Relaxed structures from a DFT study of Ni on Cu's site at the 1/2⟨110⟩ edge dislocation in Cu (Fm-3m)

They can include metastable forms and reference structures, such as a clean host or a free molecule. Learned potentials proposed many of the starting structures, and made any amorphous part.

The defect in the dipole's cell (Cu743Ni), relaxed in PBEsol with the first 506 atoms held:
744
Lattice="39.2928 0 0 0.0652 24.6673 2.1821 0 0 8.7284" pbc="T T T"
Cu 5.089 1.185 0.643
Cu 7.713 1.241 0.63
Cu 12.999 1.242 0.629
Cu 15.63 1.194 0.639
Cu 10.354 1.254 0.627
Cu 18.799 7.198 0.646
Cu 23.487 0.863 0.704
Cu 20.872 0.974 0.684
Cu 18.251 1.096 0.66
Cu 4.413 7.314 0.707
Cu 16.393 7.328 0.745
Cu 6.801 7.376 0.841
Cu 14.007 7.36 0.882
Cu 9.194 7.347 0.952
Cu 11.606 7.337 0.968
Cu 11.69 3.262 1.247
Cu 1.09 3.043 1.344
Cu 19.637 3.057 1.338
Cu 3.714 3.163 1.313
Cu 6.355 3.248 1.277
Cu 14.358 3.248 1.267
Cu 17.007 3.177 1.303
Cu 9.016 3.266 1.251
Cu 25.071 9.005 1.345
Cu 27.552 8.967 1.328
Cu 30.038 8.955 1.322
Cu 32.524 8.962 1.328
Cu 35.009 8.998 1.342
Cu 27.433 2.8 1.384
Cu 22.25 2.94 1.364
Cu 24.846 2.852 1.379
Cu 22.6 9.085 1.366
Cu 37.483 9.075 1.36
Cu 0.648 9.191 1.385
Cu 20.147 9.207 1.397
Cu 3.089 9.328 1.43
Cu 17.708 9.346 1.448
Cu 22.742 15.31 1.433
Cu 5.526 9.432 1.498
Cu 15.269 9.433 1.52
Cu 20.303 15.45 1.482
Cu 5.437 15.64 1.531
Cu 15.375 15.643 1.532
Cu 17.848 15.568 1.511
Cu 7.921 15.679 1.546
Cu 12.893 15.679 1.548
Cu 10.399 9.442 1.607
Cu 12.832 9.444 1.587
Cu 7.966 9.455 1.571
Cu 10.407 15.689 1.554
Cu 10.356 5.27 1.825
Cu 13.034 5.269 1.841
Cu 4.961 5.233 1.935
Cu 15.742 5.24 1.909
Cu 7.671 5.276 1.856
Cu 21.044 5.02 2.031
Cu 38.989 5.01 2.039
Cu 2.3 5.124 2.001
Cu 18.425 5.138 1.986
Cu 28.745 4.833 2.072
Cu 31.298 4.831 2.073
Cu 23.625 4.925 2.056
Cu 26.189 4.862 2.068
Cu 33.853 4.858 2.071
Cu 36.414 4.918 2.061
Cu 23.883 11.112 2.106
Cu 26.346 11.054 2.075
Cu 21.429 11.22 2.137
Cu 24.061 17.325 2.143
Cu 1.818 11.341 2.164
Cu 18.982 11.357 2.171
Cu 4.266 11.46 2.203
Cu 6.72 11.522 2.248
Cu 16.533 11.468 2.212
Cu 21.652 17.459 2.234
Cu 24.803 23.457 2.235
Cu 22.181 23.559 2.213
Cu 19.561 23.681 2.189
Cu 3.9 23.779 2.171
Cu 16.947 23.789 2.17
Cu 6.506 23.856 2.16
Cu 9.114 23.892 2.158
Cu 11.727 23.894 2.159
Cu 14.338 23.862 2.16
Cu 9.175 11.532 2.286
Cu 11.625 11.528 2.291
Cu 14.078 11.518 2.26
Cu 19.193 17.585 2.266
Cu 6.636 17.729 2.274
Cu 14.188 17.732 2.275
Cu 16.699 17.677 2.273
Cu 9.154 17.755 2.276
Cu 11.671 17.755 2.277
Cu 3.779 1.138 2.835
Cu 6.399 1.22 2.817
Cu 14.316 1.224 2.814
Cu 16.941 1.15 2.831
Cu 9.031 1.251 2.81
Cu 11.678 1.251 2.809
Cu 24.998 6.94 2.784
Cu 27.512 6.899 2.781
Cu 30.03 6.886 2.78
Cu 32.547 6.896 2.782
Cu 35.064 6.934 2.784
Cu 22.495 7.017 2.787
Cu 37.572 7.008 2.784
Cu 0.765 7.115 2.794
Cu 20.02 7.13 2.805
Cu 3.209 7.248 2.841
Cu 25.143 13.148 2.826
Cu 24.791 0.82 2.893
Cu 22.18 0.915 2.877
Cu 19.562 1.036 2.854
Cu 17.591 7.269 2.869
Cu 22.69 13.235 2.871
Cu 20.244 13.369 2.907
Cu 3.01 13.484 2.937
Cu 17.794 13.494 2.938
Cu 5.608 7.36 2.953
Cu 15.2 7.36 2.996
Cu 5.47 13.57 2.965
Cu 7.936 13.607 2.993
Cu 10.403 13.612 3.007
Cu 12.869 13.604 2.997
Cu 15.334 13.572 2.97
Cu 20.692 19.578 3.042
Cu 18.099 19.684 3.009
Cu 5.306 19.753 2.991
Cu 7.864 19.8 2.985
Cu 10.417 19.815 2.985
Cu 12.971 19.803 2.987
Cu 15.529 19.76 2.993
Cu 12.81 7.347 3.118
Cu 7.995 7.365 3.088
Cu 23.334 19.458 3.099
Cu 10.399 7.336 3.155
Cu 7.683 3.263 3.444
Cu 10.353 3.264 3.428
Cu 13.026 3.259 3.437
Cu 20.946 2.996 3.534
Cu 2.4 3.104 3.512
Cu 18.324 3.12 3.504
Cu 5.032 3.214 3.477
Cu 15.685 3.222 3.467
Cu 23.833 9.04 3.537
Cu 26.311 8.982 3.518
Cu 28.795 8.958 3.506
Cu 31.281 8.956 3.506
Cu 33.767 8.975 3.517
Cu 36.248 9.031 3.533
Cu 26.14 2.821 3.565
Cu 23.549 2.892 3.555
Cu 21.371 9.142 3.562
Cu 38.715 9.129 3.553
Cu 1.87 9.259 3.587
Cu 18.926 9.278 3.602
Cu 4.307 9.389 3.643
Cu 23.96 15.253 3.582
Cu 21.523 15.38 3.643
Cu 14.05 9.445 3.74
Cu 16.489 9.4 3.664
Cu 6.747 9.452 3.719
Cu 19.077 15.513 3.68
Cu 4.199 15.605 3.705
Cu 16.613 15.611 3.704
Cu 6.678 15.664 3.721
Cu 9.164 15.687 3.733
Cu 11.65 15.686 3.735
Cu 14.135 15.665 3.723
Cu 22.108 21.536 3.732
Cu 19.487 21.659 3.703
Cu 6.545 21.821 3.673
Cu 14.296 21.827 3.674
Cu 16.885 21.76 3.683
Cu 9.128 21.856 3.671
Cu 11.711 21.858 3.672
Cu 9.183 9.448 3.778
Cu 11.615 9.441 3.786
Cu 9.018 5.274 4.016
Cu 11.693 5.269 4.009
Cu 17.093 5.196 4.133
Cu 6.315 5.265 4.074
Cu 14.385 5.262 4.051
Cu 24.909 4.889 4.246
Cu 35.132 4.884 4.25
Cu 22.338 4.968 4.228
Cu 37.699 4.961 4.234
Cu 0.993 5.065 4.204
Cu 19.741 5.077 4.194
Cu 3.622 5.183 4.154
Cu 27.579 11.041 4.244
Cu 27.468 4.844 4.253
Cu 30.021 4.828 4.255
Cu 32.575 4.841 4.255
Cu 25.114 11.077 4.273
Cu 22.654 11.16 4.304
Cu 20.205 11.288 4.336
Cu 5.203 23.822 4.347
Cu 15.642 23.831 4.346
Cu 7.809 23.879 4.34
Cu 10.42 23.897 4.341
Cu 13.033 23.882 4.341
Cu 3.041 11.406 4.365
Cu 17.758 11.419 4.373
Cu 5.492 11.499 4.407
Cu 15.305 11.501 4.418
Cu 22.862 17.388 4.38
Cu 20.428 17.526 4.438
Cu 23.492 23.503 4.407
Cu 20.87 23.62 4.383
Cu 18.253 23.739 4.361
Cu 7.948 11.531 4.452
Cu 10.4 11.53 4.475
Cu 12.851 11.526 4.461
Cu 17.949 17.636 4.453
Cu 5.379 17.704 4.455
Cu 7.895 17.745 4.457
Cu 12.93 17.747 4.459
Cu 15.445 17.709 4.456
Cu 10.413 17.758 4.459
Cu 20.872 0.974 5.048
Cu 18.251 1.096 5.024
Cu 5.089 1.185 5.007
Cu 7.713 1.241 4.994
Cu 12.999 1.242 4.993
Cu 15.63 1.194 5.003
Cu 10.354 1.254 4.991
Cu 26.254 6.915 4.964
Cu 28.771 6.889 4.962
Cu 31.288 6.888 4.963
Cu 33.806 6.911 4.966
Cu 23.744 6.974 4.967
Cu 36.32 6.966 4.966
Cu 21.253 7.069 4.975
Cu 38.819 7.058 4.969
Cu 1.993 7.179 4.992
Cu 18.799 7.198 5.011
Cu 23.916 13.183 5.031
Cu 23.487 0.863 5.068
Cu 4.413 7.314 5.071
Cu 16.393 7.328 5.109
Cu 21.467 13.3 5.072
Cu 19.02 13.436 5.105
Cu 4.239 13.533 5.133
Cu 16.565 13.54 5.136
Cu 6.801 7.376 5.206
Cu 14.007 7.36 5.246
Cu 6.703 13.594 5.162
Cu 9.17 13.612 5.185
Cu 11.636 13.61 5.187
Cu 14.101 13.593 5.167
Cu 22.005 19.517 5.248
Cu 19.391 19.634 5.205
Cu 16.812 19.727 5.182
Cu 6.586 19.781 5.169
Cu 9.141 19.811 5.166
Cu 11.694 19.812 5.167
Cu 14.249 19.785 5.171
Cu 9.194 7.347 5.316
Cu 11.606 7.337 5.332
Cu 6.355 3.248 5.641
Cu 14.358 3.248 5.632
Cu 9.016 3.266 5.615
Cu 11.69 3.262 5.612
Cu 27.433 2.8 5.749
Cu 22.25 2.94 5.728
Cu 24.846 2.852 5.743
Cu 1.09 3.043 5.708
Cu 19.637 3.057 5.702
Cu 3.714 3.163 5.677
Cu 17.007 3.177 5.668
Cu 25.071 9.005 5.709
Cu 27.552 8.967 5.693
Cu 30.038 8.955 5.686
Cu 32.524 8.962 5.692
Cu 35.009 8.998 5.707
Cu 22.6 9.085 5.73
Cu 37.483 9.075 5.724
Cu 0.648 9.191 5.75
Cu 20.147 9.207 5.761
Cu 3.089 9.328 5.794
Cu 17.708 9.346 5.812
Cu 22.742 15.31 5.798
Cu 20.303 15.45 5.846
Cu 5.526 9.432 5.862
Cu 15.269 9.433 5.884
Cu 7.966 9.455 5.936
Cu 5.437 15.64 5.896
Cu 15.375 15.643 5.896
Cu 17.848 15.568 5.875
Cu 7.921 15.679 5.91
Cu 10.407 15.689 5.918
Cu 12.893 15.679 5.912
Cu 23.424 21.477 5.933
Cu 20.795 21.598 5.898
Cu 18.184 21.713 5.874
Cu 5.251 21.791 5.859
Cu 7.837 21.843 5.854
Cu 13.003 21.847 5.855
Cu 15.589 21.798 5.86
Cu 10.42 21.861 5.854
Cu 10.399 9.442 5.971
Cu 12.832 9.444 5.951
Cu 7.671 5.276 6.22
Cu 10.356 5.27 6.189
Cu 13.034 5.268 6.205
Cu 18.425 5.138 6.35
Cu 4.961 5.233 6.299
Cu 15.742 5.24 6.273
Cu 28.745 4.833 6.436
Cu 31.298 4.831 6.437
Cu 23.625 4.925 6.421
Cu 26.189 4.862 6.432
Cu 33.853 4.858 6.435
Cu 36.414 4.918 6.425
Cu 21.044 5.02 6.395
Cu 38.989 5.01 6.403
Cu 2.3 5.124 6.365
Cu 26.346 11.054 6.439
Cu 23.883 11.112 6.471
Cu 21.429 11.22 6.501
Cu 1.818 11.341 6.528
Cu 18.982 11.357 6.535
Cu 24.061 17.325 6.507
Cu 3.9 23.779 6.536
Cu 16.947 23.789 6.534
Cu 6.506 23.856 6.524
Cu 9.114 23.892 6.523
Cu 11.727 23.894 6.523
Cu 14.338 23.862 6.525
Cu 4.266 11.46 6.567
Cu 6.72 11.522 6.612
Cu 9.175 11.532 6.65
Cu 14.078 11.518 6.624
Cu 16.533 11.468 6.577
Cu 21.652 17.459 6.599
Cu 19.193 17.585 6.631
Cu 6.636 17.729 6.638
Cu 14.188 17.732 6.639
Cu 16.699 17.677 6.637
Cu 9.154 17.755 6.641
Cu 11.671 17.755 6.642
Cu 24.803 23.457 6.599
Cu 22.181 23.559 6.577
Cu 19.561 23.681 6.553
Cu 11.625 11.528 6.655
Cu 24.998 6.94 7.148
Cu 27.512 6.899 7.145
Cu 30.03 6.886 7.144
Cu 32.547 6.896 7.146
Cu 35.064 6.934 7.148
Cu 37.572 7.008 7.148
Cu 22.18 0.915 7.241
Cu 19.562 1.036 7.218
Cu 3.779 1.138 7.199
Cu 6.399 1.22 7.181
Cu 14.316 1.224 7.178
Cu 16.941 1.15 7.195
Cu 9.031 1.251 7.173
Cu 11.678 1.251 7.173
Cu 22.495 7.017 7.151
Cu 0.765 7.115 7.157
Cu 20.02 7.13 7.168
Cu 3.209 7.248 7.204
Cu 17.591 7.269 7.233
Cu 25.143 13.148 7.19
Cu 22.69 13.235 7.235
Cu 24.791 0.82 7.256
Cu 5.608 7.36 7.316
Cu 20.244 13.369 7.271
Cu 3.01 13.484 7.302
Cu 17.794 13.494 7.303
Cu 5.47 13.57 7.33
Cu 15.334 13.572 7.334
Cu 7.864 19.8 7.349
Cu 10.417 19.815 7.349
Cu 15.2 7.36 7.36
Cu 7.936 13.607 7.357
Cu 10.403 13.612 7.371
Cu 12.869 13.604 7.362
Cu 20.692 19.578 7.406
Cu 18.099 19.684 7.374
Cu 5.306 19.753 7.355
Cu 12.971 19.803 7.351
Cu 15.529 19.76 7.357
Cu 10.399 7.336 7.519
Cu 12.809 7.347 7.482
Cu 7.995 7.365 7.452
Cu 23.334 19.458 7.463
Cu 5.032 3.214 7.841
Cu 15.685 3.222 7.83
Cu 7.683 3.263 7.808
Cu 10.353 3.264 7.792
Cu 13.026 3.259 7.801
Cu 26.14 2.821 7.929
Cu 23.549 2.892 7.919
Cu 20.946 2.996 7.898
Cu 2.4 3.104 7.875
Cu 18.324 3.12 7.868
Cu 23.833 9.04 7.901
Cu 26.311 8.982 7.882
Cu 28.795 8.958 7.869
Cu 31.281 8.956 7.869
Cu 33.767 8.975 7.881
Cu 36.248 9.031 7.896
Cu 21.371 9.142 7.926
Cu 38.715 9.129 7.917
Cu 23.96 15.253 7.947
Cu 1.87 9.259 7.951
Cu 18.926 9.278 7.965
Cu 4.307 9.389 8.007
Cu 16.489 9.4 8.028
Cu 21.523 15.379 8.007
Cu 19.077 15.513 8.045
Cu 6.545 21.821 8.037
Cu 14.296 21.827 8.038
Cu 16.885 21.76 8.048
Cu 9.128 21.856 8.036
Cu 11.711 21.858 8.036
Cu 9.183 9.448 8.142
Cu 14.05 9.445 8.104
Cu 6.747 9.452 8.083
Cu 4.199 15.605 8.07
Cu 16.613 15.611 8.069
Cu 6.678 15.664 8.086
Cu 9.164 15.687 8.098
Cu 11.65 15.686 8.099
Cu 14.135 15.665 8.088
Cu 22.108 21.536 8.097
Cu 19.487 21.659 8.067
Cu 11.615 9.441 8.15
Cu 6.315 5.265 8.438
Cu 9.018 5.274 8.38
Cu 11.693 5.269 8.373
Cu 14.385 5.262 8.414
Cu 3.622 5.183 8.518
Cu 17.093 5.196 8.497
Cu 27.468 4.844 8.616
Cu 30.021 4.828 8.618
Cu 32.575 4.841 8.619
Cu 24.909 4.889 8.609
Cu 35.132 4.884 8.613
Cu 22.338 4.968 8.592
Cu 37.699 4.961 8.597
Cu 0.993 5.065 8.568
Cu 19.741 5.077 8.558
Cu 27.579 11.041 8.608
Cu 25.114 11.077 8.637
Cu 22.654 11.16 8.668
Cu 20.205 11.288 8.699
Cu 3.041 11.406 8.729
Cu 17.758 11.419 8.737
Cu 22.862 17.388 8.744
Cu 20.87 23.62 8.748
Cu 18.253 23.739 8.725
Cu 5.203 23.822 8.711
Cu 15.642 23.831 8.711
Cu 7.809 23.879 8.705
Cu 10.42 23.897 8.706
Cu 13.033 23.882 8.706
Cu 5.492 11.499 8.771
Cu 7.948 11.531 8.816
Cu 10.4 11.53 8.839
Cu 12.851 11.526 8.825
Cu 15.305 11.501 8.782
Cu 20.428 17.526 8.803
Cu 17.949 17.636 8.818
Cu 5.379 17.704 8.82
Cu 7.895 17.745 8.822
Cu 12.93 17.747 8.823
Cu 15.445 17.709 8.821
Cu 10.413 17.758 8.824
Cu 23.492 23.503 8.771
Cu 26.254 6.915 9.328
Cu 28.771 6.889 9.326
Cu 31.288 6.888 9.327
Cu 33.806 6.911 9.329
Cu 23.744 6.974 9.331
Cu 36.32 6.966 9.33
Cu 21.253 7.069 9.338
Cu 38.819 7.058 9.332
Cu 1.993 7.179 9.356
Cu 23.916 13.183 9.396
Cu 21.467 13.3 9.436
Cu 19.02 13.436 9.47
Cu 4.239 13.533 9.498
Cu 16.565 13.54 9.501
Cu 6.703 13.594 9.527
Cu 9.17 13.612 9.549
Cu 14.101 13.593 9.532
Cu 16.812 19.727 9.546
Cu 6.586 19.781 9.534
Cu 9.141 19.811 9.531
Cu 11.694 19.812 9.532
Cu 14.249 19.785 9.536
Cu 11.636 13.61 9.552
Cu 22.005 19.517 9.613
Cu 19.391 19.634 9.57
Cu 18.184 21.713 10.239
Cu 5.251 21.791 10.224
Cu 7.837 21.843 10.218
Cu 13.003 21.847 10.22
Cu 15.589 21.798 10.224
Cu 10.42 21.861 10.219
Cu 23.424 21.477 10.297
Cu 20.795 21.598 10.263
Cu 31.32 0.749 0.718
Cu 26.096 0.787 0.714
Cu 28.707 0.75 0.716
Cu 33.928 0.782 0.717
Cu 36.534 0.855 0.707
Cu 39.145 0.962 0.687
Cu 2.47 1.082 0.664
Cu 30.016 2.782 1.386
Cu 32.599 2.797 1.387
Cu 35.184 2.846 1.382
Cu 37.776 2.931 1.367
Cu 25.18 15.216 1.362
Cu 34.922 15.21 1.369
Cu 37.359 15.307 1.44
Cu 0.508 15.44 1.487
Cu 2.964 15.56 1.514
Cu 28.846 17.307 1.91
Cu 31.258 17.3 1.918
Cu 26.448 17.283 2.004
Cu 33.653 17.281 2.027
Cu 28.811 11.034 2.053
Cu 31.278 11.032 2.054
Cu 33.744 11.047 2.075
Cu 36.209 11.103 2.103
Cu 38.664 11.208 2.132
Cu 36.036 17.326 2.159
Cu 38.453 17.452 2.244
Cu 27.433 23.404 2.246
Cu 32.719 23.399 2.248
Cu 35.344 23.45 2.237
Cu 37.962 23.549 2.215
Cu 1.287 23.669 2.191
Cu 1.625 17.576 2.27
Cu 4.123 17.67 2.274
Cu 30.078 23.389 2.25
Cu 27.598 13.119 2.782
Cu 30.049 13.115 2.764
Cu 32.501 13.114 2.784
Cu 34.956 13.142 2.828
Cu 30.014 0.745 2.898
Cu 27.401 0.764 2.898
Cu 32.625 0.76 2.901
Cu 35.231 0.813 2.896
Cu 37.838 0.905 2.879
Cu 1.16 1.022 2.858
Cu 37.407 13.228 2.871
Cu 0.56 13.358 2.907
Cu 0.141 19.567 3.041
Cu 2.736 19.674 3.009
Cu 36.787 19.452 3.097
Cu 26.042 19.385 3.183
Cu 28.745 19.376 3.229
Cu 31.434 19.37 3.222
Ni 34.113 19.374 3.17
Cu 39.077 2.984 3.539
Cu 26.4 15.201 3.506
Cu 28.835 15.203 3.455
Cu 31.267 15.198 3.458
Cu 33.703 15.195 3.513
Cu 28.725 2.787 3.567
Cu 31.308 2.785 3.569
Cu 33.891 2.817 3.567
Cu 36.479 2.884 3.558
Cu 36.141 15.249 3.589
Cu 38.579 15.372 3.648
Cu 1.733 15.504 3.685
Cu 38.029 21.526 3.732
Cu 1.355 21.647 3.704
Cu 3.956 21.751 3.683
Cu 24.745 21.429 3.769
Cu 27.405 21.385 3.801
Cu 30.081 21.378 3.811
Cu 32.76 21.371 3.795
Cu 35.389 21.416 3.766
Cu 27.644 17.296 4.128
Cu 30.053 17.309 4.082
Cu 32.46 17.285 4.141
Cu 30.044 11.031 4.232
Cu 32.511 11.036 4.244
Cu 34.977 11.069 4.271
Cu 37.438 11.15 4.299
Cu 0.595 11.274 4.33
Cu 25.255 17.288 4.256
Cu 34.84 17.291 4.272
Cu 37.239 17.384 4.391
Cu 0.387 17.517 4.444
Cu 26.116 23.424 4.424
Cu 28.755 23.393 4.43
Cu 31.404 23.387 4.43
Cu 34.033 23.418 4.427
Cu 36.651 23.493 4.407
Cu 39.271 23.608 4.385
Cu 2.595 23.727 4.362
Cu 2.87 17.627 4.455
Cu 2.47 1.082 5.029
Cu 26.371 13.128 4.984
Cu 28.824 13.117 4.951
Cu 31.274 13.112 4.952
Cu 33.728 13.121 4.986
Cu 36.183 13.176 5.032
Cu 31.32 0.749 5.082
Cu 26.096 0.786 5.078
Cu 28.707 0.75 5.08
Cu 33.928 0.783 5.082
Cu 36.534 0.855 5.071
Cu 39.145 0.962 5.051
Cu 38.631 13.29 5.072
Cu 1.785 13.424 5.105
Cu 38.128 19.508 5.245
Cu 1.445 19.623 5.204
Cu 4.023 19.718 5.18
Cu 24.682 19.411 5.323
Cu 35.457 19.406 5.302
Cu 27.395 19.376 5.395
Cu 30.079 19.373 5.413
Cu 32.775 19.368 5.371
Cu 30.051 15.203 5.632
Cu 35.184 2.846 5.746
Cu 37.777 2.931 5.732
Cu 25.18 15.216 5.726
Cu 27.618 15.2 5.657
Cu 32.483 15.19 5.661
Cu 34.923 15.21 5.732
Cu 30.016 2.782 5.75
Cu 32.599 2.797 5.751
Cu 37.36 15.305 5.804
Cu 0.508 15.44 5.851
Cu 2.964 15.559 5.878
Cu 36.714 21.469 5.931
Cu 39.341 21.588 5.899
Cu 2.658 21.703 5.874
Cu 26.072 21.399 5.969
Cu 28.743 21.381 5.99
Cu 31.42 21.375 5.988
Cu 34.077 21.394 5.97
Cu 28.846 17.307 6.274
Cu 31.258 17.299 6.282
Cu 28.812 11.035 6.417
Cu 31.278 11.032 6.418
Cu 33.744 11.047 6.439
Cu 26.448 17.283 6.368
Cu 33.651 17.269 6.387
Cu 36.209 11.103 6.468
Cu 38.664 11.208 6.496
Cu 36.038 17.323 6.521
Cu 38.454 17.452 6.607
Cu 1.625 17.576 6.635
Cu 4.123 17.67 6.637
Cu 27.434 23.403 6.61
Cu 30.08 23.388 6.612
Cu 32.72 23.4 6.614
Cu 35.344 23.451 6.602
Cu 37.962 23.549 6.578
Cu 1.288 23.669 6.555
Cu 27.598 13.119 7.146
Cu 30.049 13.115 7.128
Cu 32.5 13.113 7.148
Cu 37.839 0.906 7.244
Cu 1.16 1.022 7.222
Cu 34.956 13.141 7.191
Cu 37.407 13.228 7.235
Cu 30.013 0.746 7.264
Cu 27.401 0.764 7.262
Cu 32.625 0.761 7.265
Cu 35.231 0.814 7.26
Cu 0.561 13.357 7.271
Cu 0.145 19.567 7.405
Cu 2.736 19.674 7.373
Cu 26.041 19.385 7.547
Cu 34.111 19.376 7.533
Cu 36.799 19.451 7.459
Cu 28.739 19.375 7.593
Cu 31.421 19.37 7.585
Cu 28.835 15.203 7.82
Cu 31.267 15.198 7.823
Cu 28.724 2.787 7.932
Cu 31.308 2.785 7.933
Cu 33.891 2.817 7.932
Cu 36.479 2.884 7.922
Cu 39.078 2.985 7.903
Cu 26.4 15.201 7.87
Cu 33.702 15.192 7.876
Cu 36.142 15.247 7.953
Cu 38.579 15.371 8.013
Cu 1.733 15.504 8.049
Cu 3.956 21.751 8.048
Cu 24.746 21.429 8.134
Cu 35.397 21.422 8.135
Cu 38.029 21.526 8.097
Cu 1.355 21.648 8.068
Cu 27.405 21.386 8.164
Cu 30.08 21.379 8.175
Cu 32.749 21.379 8.167
Cu 30.053 17.309 8.447
Cu 27.644 17.296 8.492
Cu 32.459 17.284 8.508
Cu 30.044 11.032 8.596
Cu 32.511 11.036 8.609
Cu 34.977 11.069 8.635
Cu 25.255 17.288 8.621
Cu 34.845 17.279 8.639
Cu 37.438 11.15 8.664
Cu 0.595 11.274 8.694
Cu 39.272 23.609 8.748
Cu 2.595 23.727 8.727
Cu 37.241 17.382 8.755
Cu 0.387 17.517 8.809
Cu 2.871 17.627 8.82
Cu 26.116 23.424 8.788
Cu 28.755 23.393 8.794
Cu 31.4 23.391 8.797
Cu 34.034 23.418 8.793
Cu 36.654 23.495 8.773
Cu 26.371 13.128 9.349
Cu 28.824 13.117 9.315
Cu 31.274 13.113 9.316
Cu 33.728 13.12 9.35
Cu 36.182 13.176 9.397
Cu 38.63 13.291 9.437
Cu 1.784 13.424 9.47
Cu 4.023 19.718 9.545
Cu 38.124 19.508 9.611
Cu 1.444 19.623 9.569
Cu 24.683 19.411 9.687
Cu 35.448 19.404 9.689
Cu 27.396 19.376 9.76
Cu 30.08 19.374 9.778
Cu 32.767 19.368 9.759
Cu 27.619 15.2 10.021
Cu 30.052 15.204 9.996
Cu 32.486 15.194 10.027
Cu 2.656 21.702 10.239
Cu 26.073 21.399 10.333
Cu 34.075 21.387 10.341
Cu 36.716 21.469 10.296
Cu 39.34 21.587 10.263
Cu 28.742 21.382 10.355
Cu 31.415 21.378 10.355
